Relaxed point defects in K3AlIn2Te6 (I4/mcm)

Each is one defect in a periodic cell, named by the atoms that it adds and removes. Nearby atoms may have rearranged, and its site needn't be the most stable one. Unless it was free, the lattice is the bulk crystal's, which may come from another functional.

Al in place of one Te atom (Al5In8K12Te23, charge +3), relaxed in r2SCAN+rVV10:
48
Lattice="-8.5889 -8.5889 0 8.5889 -8.5889 0 4.2945 -4.2945 10.8117" pbc="T T T"
Te -5.835 -6.935 0.023
Te 1.6 -11.246 0.13
Te 5.897 -10.07 0.052
Te -1.473 -14.268 0.199
In 4.236 -8.604 1.723
K 4.427 -12.886 1.838
K -4.317 -12.834 1.829
In -4.299 -8.553 1.751
K 0.004 -8.481 1.8
In 0.047 -4.304 1.815
K 0.091 -17.267 1.854
In 0.362 -12.988 1.893
Te 7.136 -11.451 3.685
Te -5.63 -10.118 3.684
Te -2.772 -7.152 3.681
Te 5.8 -7.139 3.746
Te 1.495 -5.766 3.722
Te 2.903 -9.984 3.762
Te 1.519 -14.58 3.881
Te -1.319 -11.571 4.058
Al -0.902 -14.1 4.723
Al -4.213 -8.612 5.305
K 4.339 -12.856 5.395
K 8.666 -8.864 5.422
K 0.07 -8.461 5.384
Al 0.039 -4.286 5.395
K 4.176 -4.32 5.437
Al 4.333 -8.579 5.501
Al -0.891 -11.8 6.777
Te 2.934 -15.756 7.023
Te 7.151 -14.316 7.085
Te 10.124 -11.424 7.082
Te 5.8 -10.032 7.14
Te 2.812 -7.109 7.057
Te -1.557 -14.308 7.226
Te -2.791 -9.961 7.246
K 0.084 -17.096 8.989
K 4.476 -12.866 8.979
In 8.671 -12.884 8.965
In 4.312 -8.508 8.968
K -0.004 -8.339 9.036
K -4.333 -12.812 9.059
In 0.597 -12.016 9.089
In 4.223 -16.976 9.184
Te 1.553 -14.199 10.626
Te 7.141 -11.287 10.734
Te 2.764 -10.104 10.677
Te 5.839 -7.063 10.809

Al in place of one Te atom (Al5In8K12Te23, charge +5), relaxed in r2SCAN+rVV10:
48
Lattice="-8.5889 -8.5889 0 8.5889 -8.5889 0 4.2945 -4.2945 10.8117" pbc="T T T"
Te -1.474 -5.776 0.025
Te 1.543 -2.674 0.039
Te -2.667 -10.073 0.072
Te 5.825 -10.077 0.108
Te -5.505 -6.896 0.1
In 4.286 -8.462 1.793
In 0.041 -4.247 1.817
K 0.162 -17.248 1.892
K 4.353 -12.716 1.937
K 0.159 -8.472 1.861
K 4.107 -4.163 1.891
In -3.996 -8.743 2.083
In -0.809 -13.611 2.594
Te 5.809 -6.966 3.619
Te 7.147 -11.286 3.655
Te 1.521 -14.278 3.842
Te -1.442 -11.242 3.772
Te 2.935 -9.909 3.755
Te -2.708 -6.928 3.762
Te 1.517 -5.666 3.761
Te -5.695 -9.919 3.925
Al -0.117 -4.28 5.239
Al 4.221 -16.715 5.329
K -0.082 -17.066 5.415
K -4.195 -12.828 5.412
K 4.414 -12.631 5.427
K 0.139 -8.464 5.407
Al 0.079 -12.688 5.515
Al 4.387 -8.553 5.49
Te 2.691 -15.405 7.042
Te 2.916 -7.056 7.027
Te 7.167 -14.255 7.085
Te -1.43 -14.146 7.135
Te 10.098 -11.576 7.106
Te 1.577 -11.259 7.125
Te 5.87 -9.959 7.151
Te -2.841 -9.854 7.236
In 2.959 -17.968 7.883
K 0.311 -8.421 8.941
K -0.247 -16.925 9.021
In 0.199 -12.833 8.965
K 4.384 -12.749 8.981
In 4.316 -8.522 9.013
K 4.237 -4.626 8.963
In 8.585 -12.914 9.091
Al 5.457 -18.606 9.792
Te 3.048 -18.697 10.688
Te 7.119 -11.237 10.745

Al in place of one Te atom (Al5In8K12Te23, charge -1), relaxed in r2SCAN+rVV10:
48
Lattice="-8.5889 -8.5889 0 8.5889 -8.5889 0 4.2945 -4.2945 10.8117" pbc="T T T"
Te -1.522 -14.479 -0.001
Te 5.649 -10.175 0.045
Te -1.53 -5.747 0.011
Te 1.533 -2.725 0.001
Al 1.434 -11.001 0.058
Te -2.662 -10.087 0.054
In 0.363 -12.975 1.674
K -4.146 -12.9 1.829
In -4.27 -8.559 1.834
In 4.188 -8.518 1.814
K 8.545 -8.544 1.836
In 0.054 -4.277 1.838
K 4.245 -12.948 1.931
K -0.009 -8.398 1.912
Te -1.377 -11.5 3.605
Te 7.088 -11.441 3.693
Te -5.723 -10.081 3.687
Te 2.792 -10.041 3.73
Te 5.738 -7.155 3.739
Te -2.843 -7.123 3.769
Te 1.476 -5.747 3.783
Te 1.491 -14.494 3.856
Al -0.01 -12.924 5.344
K 4.252 -12.9 5.42
Al 8.537 -12.893 5.416
K -4.21 -12.827 5.388
K -0.092 -8.678 5.384
Al 4.272 -8.601 5.405
K 8.56 -8.649 5.414
Al 4.269 -17.208 5.457
Te 2.763 -15.736 7.018
Te 1.456 -11.419 7.032
Te 2.796 -7.092 7.035
Te -1.463 -14.339 7.115
Te 7.06 -14.346 7.093
Te 10.011 -11.45 7.075
Te -2.863 -10.056 7.119
Te 5.74 -10.022 7.139
K 4.258 -12.791 8.907
K -0.002 -8.636 8.881
K 0.126 -17.159 8.983
In 0.085 -12.911 8.968
In 8.52 -12.87 8.995
K -4.348 -12.82 8.969
In 4.269 -8.5 8.984
In 4.389 -16.97 9.119
Te -1.48 -11.356 10.75
Te 7.044 -11.23 10.757

Al in place of one Te atom (Al5In8K12Te23, charge +2, atomic moments summing to 0.5 μB), relaxed in r2SCAN+rVV10:
48
Lattice="-8.5889 -8.5889 0 8.5889 -8.5889 0 4.2945 -4.2945 10.8117" pbc="T T T"
Te 1.61 -11.296 0.046
Te -5.803 -7.004 0.033
Te 1.545 -2.761 0.005
Te -1.478 -14.354 0.06
Te -2.674 -10.067 0.082
Te 5.882 -10.091 0.055
In 4.251 -8.591 1.737
K 0.089 -17.24 1.847
In 0.177 -12.902 1.81
K 4.371 -12.901 1.84
K -4.306 -12.841 1.835
In -4.308 -8.579 1.812
K 0.044 -8.516 1.841
In 0.058 -4.306 1.838
Te 7.135 -11.436 3.696
Te -5.696 -10.087 3.747
Te -2.786 -7.121 3.708
Te 1.444 -14.494 3.781
Te -1.491 -11.532 3.769
Te 2.9 -9.976 3.765
Te 5.799 -7.13 3.76
Te 1.511 -5.752 3.76
Al -0.937 -13.959 4.675
Al -4.23 -8.582 5.338
K 4.311 -12.856 5.4
K 8.634 -8.771 5.444
K 0.046 -8.467 5.368
Al 0.032 -4.266 5.408
Al 4.331 -8.576 5.509
K 4.198 -4.279 5.466
Al -0.551 -11.696 6.688
Te 2.901 -15.716 7.029
Te 7.153 -14.314 7.089
Te 10.098 -11.4 7.099
Te 2.817 -7.115 7.081
Te -1.463 -14.193 7.202
Te -2.772 -10 7.174
Te 5.782 -10.034 7.164
K 0.078 -17.052 9.01
K 4.43 -12.913 9.015
In 8.664 -12.887 8.977
K -4.277 -12.834 9.044
K 0.014 -8.455 9.024
In 4.293 -8.531 9.01
In 4.266 -17.053 9.082
In 0.697 -12.206 9.179
Te 7.125 -11.294 10.747
Te 2.779 -10.118 10.769

Al in place of one Te atom (Al5In8K12Te23, charge +4, atomic moments summing to 0.4 μB), loosely relaxed in r2SCAN+rVV10:
48
Lattice="-8.5889 -8.5889 0 8.5889 -8.5889 0 4.2945 -4.2945 10.8117" pbc="T T T"
Te -1.476 -5.768 0.013
Te 1.552 -2.687 0.038
Te -2.702 -10.065 0.06
Te 5.847 -10.094 0.099
In 4.313 -8.478 1.807
In 0.048 -4.254 1.816
K 0.132 -17.266 1.892
K 4.323 -12.787 1.873
K 0.112 -8.479 1.872
K 4.149 -4.17 1.873
In -4.104 -8.605 1.978
In -0.814 -13.529 2.53
Te 5.831 -6.995 3.642
Te 7.139 -11.306 3.655
Te 1.508 -14.271 3.777
Te -1.465 -11.224 3.811
Te 2.93 -9.906 3.76
Te -2.702 -6.954 3.751
Te 1.526 -5.677 3.764
Te -5.642 -9.943 3.883
Al -0.108 -4.287 5.244
K -0.021 -17.095 5.402
Al 4.353 -16.864 5.378
K -4.22 -12.83 5.427
K 4.396 -12.664 5.401
K 0.122 -8.462 5.431
Al 0.089 -12.71 5.481
Al 4.364 -8.514 5.489
Te 2.777 -15.459 7.012
Te -1.403 -14.223 7.063
Te 7.176 -14.249 7.096
Te 10.053 -11.532 7.126
Te 1.566 -11.285 7.118
Te 5.837 -9.95 7.135
Te 2.903 -7.006 7.054
Te -2.85 -9.925 7.306
In 3.018 -17.981 7.998
In 0.162 -12.88 8.931
K 0.297 -8.451 8.938
K 4.362 -12.75 8.971
In 4.313 -8.495 9.009
K 8.359 -8.395 9.019
K 4.376 -4.491 8.983
In 8.591 -12.917 9.11
Al 5.541 -18.023 9.998
Te 3.007 -18.765 10.74
Te -1.4 -11.357 10.806
Te 7.09 -11.269 10.782

Al in place of one K atom (Al5In8K11Te24, charge +2), relaxed in r2SCAN+rVV10:
48
Lattice="-8.5889 -8.5889 0 8.5889 -8.5889 0 4.2945 -4.2945 10.8117" pbc="T T T"
Te 5.749 -10.172 0.049
Te -1.587 -5.883 0.002
Te -2.918 -10.237 0.24
In -0.31 -12.826 1.705
K 4.385 -12.837 1.79
K 0.004 -8.589 1.839
In 4.216 -8.608 1.827
In -4.526 -8.492 1.827
K 4.097 -4.483 1.789
In -0.061 -4.342 1.822
K 8.412 -8.649 1.911
Te 1.633 -14.09 3.57
Te -2.827 -7.15 3.639
Te -1.587 -11.418 3.725
Te 7.132 -11.397 3.7
Te 5.725 -7.15 3.684
Te 2.8 -10.086 3.754
Te 1.431 -5.756 3.758
Te -6.179 -9.547 4.124
Al 0.1 -12.723 5.295
Al 1.259 -15.951 5.392
Al 8.546 -12.862 5.403
K 4.422 -12.759 5.391
K 0.044 -8.556 5.399
Al 4.314 -8.62 5.404
K 4.186 -4.347 5.393
Al -4.091 -8.5 5.478
Te -0.933 -14.81 6.652
Te 2.832 -7.138 7.042
Te 7.1 -14.388 7.06
Te 1.445 -11.444 7.126
Te 10.005 -11.435 7.12
Te -2.798 -10.186 7.064
Te 5.767 -10.043 7.107
Te 3.125 -15.562 7.198
In 0.114 -13.14 8.945
K 8.495 -8.763 8.907
In 8.569 -12.959 8.984
K 4.326 -12.796 9.008
K 0.017 -8.586 8.959
In 4.232 -8.643 8.982
K 4.109 -4.483 9.009
In 4.353 -17.501 9.068
Te -1.622 -11.522 10.536
Te 2.63 -18.842 10.8
Te 5.724 -15.76 10.789
Te 6.993 -11.435 10.762
Te 5.76 -7.111 10.802

Al in place of one K atom (Al5In8K11Te24, charge +1, atomic moments summing to 0.5 μB), relaxed in r2SCAN+rVV10:
48
Lattice="-8.5889 -8.5889 0 8.5889 -8.5889 0 4.2945 -4.2945 10.8117" pbc="T T T"
Te 5.783 -10.148 0.044
Te -2.847 -10.186 0.134
In -0.156 -12.906 1.768
K 4.331 -12.883 1.8
K 0.01 -8.575 1.835
In 4.247 -8.579 1.822
In -4.431 -8.549 1.824
K 4.165 -4.387 1.804
In -0.033 -4.334 1.821
K 8.477 -8.655 1.924
Te 1.543 -14.253 3.725
Te -1.525 -11.428 3.697
Te 7.125 -11.406 3.687
Te 2.822 -10.076 3.733
Te 5.766 -7.154 3.707
Te -2.821 -7.136 3.672
Te 1.454 -5.756 3.759
Te -5.978 -9.816 3.904
Al 0.854 -16.337 5.401
Al 8.557 -12.854 5.39
Al 0.028 -12.776 5.384
K 4.383 -12.801 5.396
Al -4.172 -8.568 5.405
K 0.023 -8.569 5.394
Al 4.328 -8.621 5.402
K 4.267 -4.33 5.398
Te -1.214 -14.581 6.891
Te 2.838 -7.134 7.032
Te 2.942 -15.645 7.064
Te 7.109 -14.359 7.069
Te 1.458 -11.417 7.114
Te 10.026 -11.409 7.077
Te -2.817 -10.114 7.094
Te 5.773 -10.053 7.106
K 8.519 -8.703 8.879
In 4.276 -17.348 9.022
In 0.047 -13.02 8.967
In 8.607 -12.924 8.972
K 4.292 -12.848 8.991
K 0.016 -8.573 8.956
In 4.251 -8.626 8.971
K 4.205 -4.426 8.989
Te -1.587 -11.432 10.658
Te 2.68 -18.8 10.807
Te 5.745 -15.727 10.796
Te 7.029 -11.398 10.75
Te 2.731 -10.154 10.806
Te 5.779 -7.101 10.797

In in place of one Te atom (Al4In9K12Te23, charge +1), loosely relaxed in r2SCAN+rVV10:
48
Lattice="-8.5889 -8.5889 0 8.5889 -8.5889 0 4.2945 -4.2945 10.8117" pbc="T T T"
Te -5.759 -7.056 0.006
Te -1.508 -5.841 0.034
Te 1.541 -2.763 0.021
Te 5.886 -10.095 0.081
Te -2.669 -10.243 0.296
In 0.1 -12.892 1.725
K 4.312 -12.912 1.841
In -4.327 -8.598 1.841
In 4.26 -8.59 1.776
K 4.192 -4.343 1.844
K 0.108 -17.174 1.85
K 0.055 -8.539 1.854
In 0.036 -4.294 1.858
Te -1.624 -11.507 3.519
Te 7.137 -11.393 3.716
Te -2.827 -7.085 3.711
Te 1.395 -14.4 3.762
Te -5.743 -10.03 3.81
Te 2.879 -9.98 3.796
Te 5.793 -7.116 3.787
Te 1.502 -5.72 3.796
Al -0.981 -13.805 4.684
K -0.034 -8.405 5.342
K 4.35 -12.846 5.404
Al 8.611 -12.817 5.434
Al -4.236 -8.546 5.399
K 8.607 -8.666 5.493
Al 4.323 -8.573 5.527
K 4.227 -4.228 5.492
In 0.397 -11.71 6.356
Te 2.877 -15.656 7.065
Te 7.153 -14.294 7.11
Te 10.089 -11.375 7.126
Te -2.722 -10.006 7.089
Te 2.816 -7.114 7.107
Te -1.357 -14.185 7.205
Te 5.747 -10.057 7.187
In 4.355 -17.117 8.969
K 0.087 -17.04 9.033
K -4.181 -12.85 9.018
K 4.352 -12.944 9.045
In 8.681 -12.892 9.001
K 0.026 -8.564 9.021
In 4.274 -8.555 9.052
In 0.708 -12.539 9.187
Te 2.855 -18.707 10.752
Te 5.912 -15.612 10.805
Te 7.108 -11.326 10.764

In in place of one Te atom (Al4In9K12Te23, charge +3), relaxed in r2SCAN+rVV10:
48
Lattice="-8.5889 -8.5889 0 8.5889 -8.5889 0 4.2945 -4.2945 10.8117" pbc="T T T"
Te -1.46 -14.338 0.019
Te 1.595 -11.258 0.019
Te -2.723 -10.081 0.054
Te 5.876 -10.054 0.11
Te -1.482 -5.761 0.062
In 0.116 -12.824 1.742
In 4.181 -8.604 1.742
K 0.079 -17.191 1.845
K -4.315 -12.847 1.847
K 4.418 -12.815 1.869
In -4.259 -8.488 1.861
K 0.069 -8.453 1.862
In 0.103 -4.268 1.872
Te 7.204 -11.371 3.717
Te -5.684 -9.989 3.739
Te -2.765 -7.067 3.733
Te 1.436 -14.355 3.815
Te -1.447 -11.501 3.768
Te 5.782 -7.178 3.793
Te 1.551 -5.712 3.799
Te 2.909 -9.996 3.863
Al -1.043 -13.951 4.613
K 4.549 -12.875 5.422
Al 8.645 -12.826 5.444
Al -4.225 -8.53 5.42
K -0.016 -8.383 5.425
K -4.397 -12.777 5.49
K 8.665 -8.744 5.483
Al 4.339 -8.585 5.615
In 1.008 -11.892 5.826
Te 2.856 -15.613 7.046
Te -1.594 -14.472 7.124
Te 7.181 -14.287 7.138
Te 10.108 -11.37 7.141
Te -2.747 -9.974 7.142
Te 2.821 -7.098 7.126
Te 5.764 -10.073 7.237
K 0.099 -17.208 9.007
In 4.323 -17.068 8.977
K 4.305 -12.861 9.026
In 8.667 -12.85 9.02
K -4.356 -12.801 9.018
K 0.046 -8.475 9.038
In 4.298 -8.517 9.068
In -0.357 -13.259 9.263
Te -1.483 -11.26 10.757
Te 7.08 -11.287 10.788
Te 5.886 -6.991 10.81

In in place of one Te atom (Al4In9K12Te23, charge -1), relaxed in r2SCAN+rVV10:
48
Lattice="-8.5889 -8.5889 0 8.5889 -8.5889 0 4.2945 -4.2945 10.8117" pbc="T T T"
Te -1.587 -14.46 0.005
Te 5.851 -10.15 0.044
Te -1.481 -5.784 0.004
Te -2.715 -10.066 0.056
In 0.286 -12.885 1.656
K -0.013 -17.086 1.83
K -4.187 -12.924 1.833
In 4.281 -8.581 1.812
In -4.318 -8.53 1.832
In 0.083 -4.29 1.832
K 4.327 -12.953 1.927
K -0.06 -8.494 1.931
Te -1.425 -11.468 3.639
Te 7.118 -11.443 3.678
Te -5.744 -10.064 3.696
Te 2.822 -10.067 3.719
Te 5.742 -7.151 3.746
Te 1.46 -14.463 3.817
Te -2.851 -7.133 3.77
Te 1.492 -5.771 3.774
Al -0.028 -12.922 5.331
K 4.256 -12.917 5.397
Al 8.557 -12.904 5.404
K -4.228 -12.797 5.409
K -0.094 -8.684 5.401
Al 4.283 -8.614 5.405
K 8.541 -8.642 5.398
Al 4.25 -17.195 5.473
Te 2.686 -15.707 6.967
Te 1.45 -11.43 7.026
Te 2.823 -7.097 7.037
Te 7.101 -14.375 7.08
Te -1.483 -14.323 7.116
Te 10.009 -11.448 7.07
Te 5.741 -10.059 7.128
Te -2.891 -9.987 7.182
K 4.199 -12.878 8.869
K 0.127 -8.642 8.874
K 0.076 -17.194 8.975
In 0.047 -12.883 8.972
In 8.597 -12.947 8.995
K -4.333 -12.772 8.977
In 4.299 -8.517 8.978
In 4.238 -16.864 9.142
Te -1.495 -11.282 10.746
In 6.172 -15.392 10.769
Te 7.008 -11.397 10.764
Te 5.864 -7.043 10.804

In in place of one Te atom (Al4In9K12Te23, charge +2, atomic moments summing to 0.6 μB), relaxed in r2SCAN+rVV10:
48
Lattice="-8.5889 -8.5889 0 8.5889 -8.5889 0 4.2945 -4.2945 10.8117" pbc="T T T"
Te -1.453 -14.357 0.014
Te 1.601 -11.274 0.031
Te -1.516 -5.807 0.043
Te 1.559 -2.738 0.036
Te -2.72 -10.131 0.096
Te 5.876 -10.065 0.103
K 0.091 -17.193 1.848
In 0.101 -12.834 1.763
In 4.182 -8.619 1.762
In -4.297 -8.544 1.801
K 4.364 -12.871 1.851
K 0.017 -8.506 1.854
In 0.065 -4.299 1.859
K 4.253 -4.274 1.851
Te -1.521 -11.521 3.72
Te 7.172 -11.392 3.716
Te -2.8 -7.09 3.7
Te 1.404 -14.368 3.835
Te -5.708 -10.001 3.752
Te 5.764 -7.173 3.798
Te 1.518 -5.731 3.801
Te 2.878 -10.004 3.855
Al -1.069 -13.942 4.68
K 4.501 -12.887 5.41
Al 8.63 -12.827 5.442
Al -4.229 -8.538 5.404
K -0.038 -8.403 5.403
K 8.63 -8.727 5.502
K 4.187 -4.208 5.502
Al 4.318 -8.589 5.595
In 0.874 -11.921 5.973
Te 2.871 -15.629 7.055
Te 7.17 -14.289 7.137
Te 10.097 -11.37 7.142
Te -2.742 -9.974 7.131
Te 2.814 -7.103 7.132
Te -1.457 -14.319 7.21
Te 5.744 -10.072 7.229
K 0.072 -17.112 9.033
In 4.338 -17.082 8.991
K 4.317 -12.891 9.04
In 8.667 -12.857 9.023
K -4.248 -12.829 9.025
In 0.293 -12.728 8.985
K 0.026 -8.486 9.042
In 4.282 -8.53 9.081
Te -1.472 -11.304 10.741
Te 7.081 -11.3 10.788

In in place of one Te atom (Al4In9K12Te23, charge -2, atomic moments summing to 0.4 μB), loosely relaxed in r2SCAN+rVV10:
48
Lattice="-8.5889 -8.5889 0 8.5889 -8.5889 0 4.2945 -4.2945 10.8117" pbc="T T T"
Te -1.572 -14.423 0.008
Te -2.762 -10.102 0.04
Te 5.911 -10.092 0.043
Te 1.551 -2.746 0.002
In 0.304 -12.776 1.641
K 0.009 -17.046 1.834
K -4.178 -12.911 1.835
K 4.285 -12.904 1.847
In -4.332 -8.578 1.829
In 4.29 -8.556 1.783
In 0.076 -4.312 1.82
K 0.005 -8.624 1.851
Te -1.473 -11.489 3.677
Te 7.119 -11.445 3.656
Te -5.78 -10.077 3.703
Te 2.846 -10.045 3.7
Te 1.444 -14.434 3.813
Te -2.863 -7.152 3.751
Te 5.747 -7.148 3.755
Te 1.481 -5.783 3.763
Al -0.047 -12.925 5.34
K 4.234 -12.933 5.396
Al 8.559 -12.897 5.397
K -4.246 -12.81 5.41
K -0.105 -8.692 5.396
Al 4.288 -8.611 5.402
K 8.543 -8.627 5.403
Al 4.246 -17.213 5.466
Te 2.706 -15.727 6.98
Te 2.807 -7.115 7.049
Te 7.119 -14.359 7.075
Te -1.493 -14.346 7.117
Te 10.007 -11.459 7.07
Te 1.432 -11.449 7.05
Te 5.728 -10.077 7.134
Te -2.905 -10.029 7.14
K 0.02 -8.602 8.931
K 0.087 -17.186 8.972
In 8.589 -12.954 9.02
In 0.014 -12.904 8.989
K 4.283 -12.944 8.956
K -4.305 -12.723 8.977
In 4.288 -8.528 8.982
In 4.334 -16.844 9.168
In 6.172 -15.352 10.785
Te -1.505 -11.332 10.771
Te 7.078 -11.303 10.752
Te 2.814 -10.099 10.809

In in place of one K atom (Al4In9K11Te24, charge +2), relaxed in r2SCAN+rVV10:
48
Lattice="-8.5889 -8.5889 0 8.5889 -8.5889 0 4.2945 -4.2945 10.8117" pbc="T T T"
Te -1.562 -14.441 -0.001
Te 5.834 -10.113 0.008
Te -2.78 -10.128 0.099
K 0.011 -17.163 1.771
In -0.011 -12.945 1.805
K 4.303 -12.902 1.813
K 0.014 -8.579 1.846
In 4.309 -8.574 1.816
In -4.384 -8.539 1.803
In 0.058 -4.299 1.822
K 4.283 -4.332 1.842
Te -1.459 -11.42 3.691
Te 7.187 -11.342 3.7
Te 2.859 -10.08 3.715
Te -2.863 -7.131 3.713
Te 1.422 -14.419 3.786
Te -5.844 -10.013 3.767
Te 5.844 -7.203 3.783
Te 1.478 -5.774 3.766
In 0.048 -17.12 5.4
K -4.259 -12.872 5.412
Al -0.007 -12.86 5.391
K 4.308 -12.877 5.385
Al 8.56 -12.88 5.384
Al -4.272 -8.618 5.395
K -0.019 -8.606 5.396
Al 4.299 -8.64 5.411
Te 2.734 -15.764 6.981
Te -1.387 -14.419 7.044
Te 9.982 -11.341 7.008
Te 2.855 -7.117 7.034
Te 7.117 -14.345 7.067
Te 1.459 -11.413 7.072
Te -2.849 -10.055 7.117
Te 5.835 -10.016 7.091
K -0.002 -17.172 9.018
In 4.213 -17.178 8.983
In 0.07 -12.944 8.993
K 4.268 -12.898 8.974
In 8.613 -12.894 8.965
K 0.015 -8.557 8.954
In 4.311 -8.541 8.985
K 4.27 -4.312 8.953
Te -1.528 -11.348 10.691
Te 5.773 -15.672 10.793
Te 7.082 -11.354 10.776
Te 2.811 -10.1 10.807
Te 5.842 -7.037 10.807

In in place of one K atom (Al4In9K11Te24, charge +1, atomic moments summing to 0.6 μB), relaxed in r2SCAN+rVV10:
48
Lattice="-8.5889 -8.5889 0 8.5889 -8.5889 0 4.2945 -4.2945 10.8117" pbc="T T T"
Te -1.554 -14.43 -0.001
Te 5.833 -10.118 0.018
Te -2.776 -10.124 0.08
K 0.009 -17.172 1.802
In 0.004 -12.938 1.81
K 4.298 -12.899 1.816
In -4.369 -8.551 1.808
K 0.016 -8.579 1.842
In 4.301 -8.575 1.815
In 0.047 -4.305 1.819
K 4.282 -4.323 1.835
Te -1.461 -11.431 3.686
Te 7.166 -11.372 3.692
Te 2.853 -10.067 3.72
Te -2.85 -7.137 3.716
Te 1.449 -14.401 3.777
Te -5.82 -10.028 3.756
Te 5.825 -7.18 3.759
Te 1.474 -5.774 3.765
In 0.043 -17.122 5.398
K -4.269 -12.871 5.407
Al -0.007 -12.873 5.393
K 4.313 -12.874 5.388
Al 8.568 -12.874 5.387
Al -4.281 -8.61 5.396
K -0.016 -8.608 5.393
Al 4.312 -8.625 5.407
Te 2.758 -15.742 6.998
Te 10.006 -11.362 7.03
Te 2.839 -7.125 7.03
Te -1.417 -14.4 7.052
Te 7.124 -14.341 7.075
Te 1.459 -11.42 7.068
Te -2.847 -10.051 7.115
Te 5.824 -10.019 7.1
In 4.224 -17.174 8.98
In 0.053 -12.935 8.985
K 4.277 -12.893 8.973
In 8.619 -12.888 8.972
K 0.013 -8.563 8.956
In 4.297 -8.553 8.981
K 8.585 -8.587 8.992
K 4.276 -4.312 8.961
Te -1.535 -11.355 10.708
Te 5.785 -15.668 10.792
Te 7.074 -11.354 10.772
Te 2.793 -10.103 10.806
Te 5.84 -7.052 10.802

In in place of one Al atom (Al3In9K12Te24, charge -2), relaxed in r2SCAN+rVV10:
48
Lattice="-8.5889 -8.5889 0 8.5889 -8.5889 0 4.2945 -4.2945 10.8117" pbc="T T T"
Te 5.853 -10.154 0.024
Te -5.825 -7.038 0.001
Te -2.725 -10.133 0.124
Te -1.571 -5.869 0.067
In 0.049 -12.888 1.804
K 4.331 -12.88 1.844
K 8.625 -8.66 1.828
In -4.319 -8.566 1.832
In 4.256 -8.616 1.809
K 0.043 -8.524 1.837
In 0.073 -4.251 1.816
K 4.208 -4.302 1.824
Te -1.585 -11.309 3.441
Te 1.572 -14.454 3.56
Te 2.817 -10.082 3.749
Te 5.758 -7.136 3.7
Te 7.099 -11.386 3.781
Te -5.761 -10.063 3.763
Te -2.828 -7.128 3.76
Te 1.499 -5.787 3.834
Al 4.295 -17.181 5.413
K -0.06 -17.11 5.415
K -4.185 -12.9 5.409
In -0.099 -12.911 5.414
K 4.274 -12.867 5.406
Al 8.576 -12.873 5.398
K -0.023 -8.644 5.394
Al 4.302 -8.596 5.405
Te 2.804 -15.688 7.035
Te 2.798 -7.097 6.998
Te 7.125 -14.347 7.096
Te 10.06 -11.403 7.064
Te 1.588 -11.289 7.138
Te -2.831 -10.051 7.109
Te 5.748 -10.046 7.105
Te -1.6 -14.473 7.372
K 0.032 -17.178 8.984
In 4.249 -17.154 8.976
In 0.108 -12.865 9
In 8.642 -12.906 8.979
K 4.245 -12.842 8.977
K 0.041 -8.625 8.976
In 4.186 -8.588 9.005
K 4.275 -4.28 8.983
Te 5.838 -15.633 10.747
Te 7.063 -11.351 10.741
Te 5.883 -7.01 10.675
Te 2.765 -18.711 10.805

In in place of one Al atom (Al3In9K12Te24, charge -1, atomic moments summing to 0.6 μB), relaxed in r2SCAN+rVV10:
48
Lattice="-8.5889 -8.5889 0 8.5889 -8.5889 0 4.2945 -4.2945 10.8117" pbc="T T T"
Te 5.837 -10.132 0.045
Te -1.545 -5.839 0.016
Te -2.743 -10.131 0.114
In 0.041 -12.902 1.793
K 4.321 -12.893 1.834
In -4.32 -8.557 1.84
In 4.267 -8.579 1.813
K 8.613 -8.624 1.831
K 0.03 -8.538 1.833
In 0.045 -4.301 1.817
K 4.244 -4.315 1.827
Te -1.561 -11.338 3.489
Te 1.545 -14.431 3.615
Te 7.116 -11.41 3.72
Te 2.83 -10.063 3.728
Te 5.759 -7.132 3.718
Te -5.753 -10.061 3.751
Te -2.818 -7.126 3.753
Te 1.489 -5.778 3.796
K -4.226 -12.876 5.406
In -0.057 -12.867 5.417
K 4.277 -12.855 5.407
Al 8.577 -12.874 5.396
Al -4.288 -8.592 5.41
K -0.014 -8.641 5.398
Al 4.301 -8.598 5.405
K 8.551 -8.562 5.409
Te 2.81 -15.691 7.031
Te 2.805 -7.099 7.01
Te 7.125 -14.345 7.085
Te 10.054 -11.414 7.068
Te -2.829 -10.049 7.111
Te 5.75 -10.042 7.115
Te 1.56 -11.323 7.204
Te -1.559 -14.441 7.282
K 0.024 -17.171 8.983
In 4.254 -17.149 8.972
In 0.065 -12.9 9.021
K 4.272 -12.883 8.98
In 8.631 -12.91 8.978
K 0.01 -8.585 8.978
In 4.227 -8.559 8.989
K 4.277 -4.288 8.979
Te 7.063 -11.355 10.749
Te 2.765 -18.712 10.793
Te 5.832 -15.642 10.761
Te -1.534 -11.344 10.796
Te 5.841 -7.041 10.76
